Relaxed surfaces of La6N5 (C2/m)

Miller indices refer to the conventional cell with roughly a = 6.5 Å, b = 11.3 Å, c = 6.5 Å, beta = 109.6°. A slab's termination, or an adsorbate's site, needn't be the most stable one. Unless it was free, the lattice is the bulk crystal's, which may come from another functional.

A (131) slab (24 La and 20 N atoms, net moment 2.6 μB), relaxed in r2SCAN:
44
Lattice="8.3698 0 0 3.3639 10.1022 0 0 0 23.7955" pbc="T T F"
La 5.971 0.868 7.73
La 7.695 5.77 7.937
La 9.182 2.471 8.018
La 4.215 3.961 8.013
La 10.765 7.755 8.001
N 9.902 5.016 8.13
La 6.091 9.444 8.06
N 8.258 0.048 8.17
N 3.444 1.626 8.173
N 6.701 3.34 8.157
N 8.494 8.57 8.158
N 7.57 5.878 10.327
N 0.927 2.504 10.41
N 4.249 4.17 10.363
La 1.765 5.066 10.444
N 2.541 7.595 10.386
N 5.897 9.283 10.544
La 6.775 3.485 10.563
La 5.031 6.75 10.605
La 8.346 8.277 10.607
La 3.474 10.039 10.56
La 3.277 1.714 10.658
La 4.283 4.179 13.138
La 9.154 2.408 13.232
La 7.45 5.957 13.236
La 2.577 7.719 13.189
La 5.892 9.246 13.191
N 5.027 6.713 13.251
La 5.794 0.827 13.351
N 3.31 1.723 13.433
N 6.633 3.39 13.386
N 8.382 8.4 13.41
N 8.36 0.015 13.469
N 0.859 2.553 15.638
N 4.115 4.267 15.623
N 7.671 5.845 15.625
N 10.799 7.425 15.637
N 6.027 0.877 15.666
La 4.832 6.552 15.735
La 3.345 1.932 15.782
La 6.747 3.422 15.778
La 8.528 8.241 15.794
La 8.234 0.123 15.858
La 9.958 5.026 16.065

A (10-1) slab (24 La and 20 N atoms, net moment 2.7 μB), relaxed in r2SCAN:
44
Lattice="7.4641 0 0 0 11.2647 0 0 0 23.9552" pbc="T T F"
La 3.61 0 7.805
La 7.351 3.647 8.034
La 7.351 7.618 8.034
La 3.797 3.602 8.088
La 3.797 7.663 8.088
La 0.034 0 8.184
N 1.933 1.718 8.223
N 5.597 2.042 8.198
N 5.683 5.632 8.215
N 5.597 9.223 8.198
N 1.933 9.546 8.223
N 7.463 3.679 10.438
N 7.463 7.586 10.438
N 3.716 3.752 10.478
La 5.591 5.632 10.513
N 3.716 7.513 10.478
N 7.437 0 10.667
La 5.643 1.924 10.694
La 1.816 1.957 10.655
La 1.871 5.632 10.716
La 1.816 9.308 10.655
La 5.643 9.34 10.694
La 0.004 0 13.239
La 0.059 3.676 13.3
La 3.695 3.708 13.261
N 1.902 5.632 13.289
La 0.059 7.589 13.3
La 3.695 7.557 13.261
La 3.748 0 13.442
N 5.622 1.881 13.477
N 1.876 1.954 13.517
N 1.876 9.311 13.517
N 5.622 9.384 13.477
N 3.656 0 15.74
N 7.406 3.914 15.732
N 7.406 7.351 15.732
N 3.741 3.591 15.758
La 1.84 5.632 15.771
N 3.741 7.674 15.758
La 1.987 1.986 15.921
La 5.542 2.03 15.867
La 5.542 9.234 15.867
La 1.987 9.279 15.921
La 5.728 5.632 16.15

A (021) slab (18 La and 15 N atoms, net moment 1.6 μB), relaxed in r2SCAN:
33
Lattice="6.5112 0 0 1.0418 8.3047 0 0 0 27.2494" pbc="T T F"
La 2.814 2.794 7.886
N 1.906 0.747 8.57
La 2.1 6.786 8.551
La 6.274 1.735 8.975
N 1.058 3.873 8.995
N 6.659 7.517 9.639
La 5.545 5.189 9.8
N 4.155 2.845 9.897
La 3.411 0.363 10.47
N 3.207 6.37 10.712
La 2.219 4.05 11.153
La 1.013 7.416 11.964
N 6.458 5.112 12.141
La 5.309 2.769 12.677
N 4.327 0.355 12.922
La 4.259 6.262 13.158
N 3.256 3.82 13.625
La 2.252 1.377 14.091
N 2.184 7.285 14.327
La 1.202 4.871 14.573
N 6.564 2.528 15.108
La 5.498 0.224 15.285
La 4.292 3.589 16.096
N 3.304 1.27 16.537
La 3.101 7.277 16.779
La 0.966 2.45 17.449
N 2.356 4.795 17.353
N 6.363 0.123 17.61
N 5.453 3.767 18.254
La 6.749 5.905 18.275
La 4.411 0.854 18.699
N 4.605 6.892 18.679
La 3.697 4.846 19.363

A (20-1) slab (24 La and 20 N atoms, net moment 4.3 μB), relaxed in r2SCAN with the first 17 atoms held:
44
Lattice="8.3698 0 0 -0.7894 8.3325 0 0 0 28.2751" pbc="T T F"
La 3.398 4.523 12.325
La 0.921 1.839 12.526
La 5.836 7.243 12.526
N 3.268 1.964 13.282
N 5.933 4.894 13.282
N 0.021 7.595 13.282
La -0.089 5.019 14.037
La 2.576 7.948 14.037
La 5.803 2.335 14.238
N -0.037 2.525 14.886
N 5.064 8.131 14.886
La -0.776 8.321 15.534
La 2.451 2.708 15.735
La 5.116 5.637 15.735
N 2.548 0.359 16.491
N 5.006 3.06 16.491
N 7.463 5.762 16.491
La 5.412 2.691 7.964
N 5.452 0.574 8.85
N 7.524 2.85 8.85
La 7.847 0.476 9.074
La 1.496 3.389 9.292
La 4.348 6.523 9.292
N 4.363 3.645 9.957
N 1.65 1.178 10.232
N 6.563 6.579 10.232
La 4.041 1.231 10.825
La 6.736 4.193 10.825
La 0.825 6.864 11.046
N 0.946 4.318 11.449
N 3.371 6.984 11.449
La 4.934 0.5 17.212
La 7.548 3.373 17.212
La 1.767 6.007 17.35
N 1.617 3.567 18.327
N 4.182 6.386 18.327
La 1.691 1.012 18.771
La 6.732 6.554 18.771
La 4.41 3.603 19.005
N 3.853 1.083 19.373
N 6.865 4.394 19.373
N 1.059 6.651 19.478
La 0.629 4.397 20.326
La 3.263 7.291 20.326
